Relaxed point defects in Y7NiPd2 (Cmc21)

Each is one defect in a periodic cell, named by the atoms that it adds and removes. Nearby atoms may have rearranged, and its site needn't be the most stable one. Unless it was free, the lattice is the bulk crystal's, which may come from another functional.

One interstitial H atom (HNi4Pd8Y28, net moment 8 μB), relaxed in r2SCAN with the lattice free:
41
Lattice="9.9506 0.002 -0.0353 4.9546 8.4833 6.2891 4.9513 -8.4744 6.2797" pbc="T T T"
Y 1.815 -1.126 1.496
Y 8.102 -1.124 1.497
Pd 2.818 1.602 1.968
Pd 7.092 1.572 1.963
Y 4.943 -0.662 3.441
Y 6.81 -3.932 3.523
Y 4.965 2.893 3.451
Y 8.084 4.544 3.538
Y 11.769 4.56 3.487
Y 3.133 -3.938 3.554
Y 9.948 -2.153 4.536
Y 8.1 1.119 4.649
Y 11.745 1.128 4.611
Pd 7.122 -1.55 5.01
Pd 12.794 -1.569 5.119
Ni 9.934 3.23 5.133
Pd 7.788 6.909 5.114
Ni 4.963 -5.24 5.159
Y 9.911 -7.81 6.582
Y 14.968 -2.879 6.572
Y 14.892 0.668 6.563
Y 9.921 5.591 6.573
Y 8.121 -4.512 6.688
Y 11.809 -4.545 6.66
Y 6.791 3.93 6.693
Y 13.051 3.936 6.659
Y 14.874 -6.353 7.672
Y 9.911 2.156 7.695
H 6.874 -3.078 7.784
Y 8.056 -1.17 7.786
Y 11.731 -1.108 7.771
Ni 14.902 5.258 8.243
Ni 10.044 -3.236 8.303
Pd 7.084 1.576 8.257
Pd 12.763 1.585 8.255
Y 14.858 -0.61 9.735
Y 14.903 2.915 9.712
Y 9.9 -2.155 10.856
Y 11.72 1.136 10.93
Y 18.024 1.112 10.904
Pd 17 -1.57 11.361
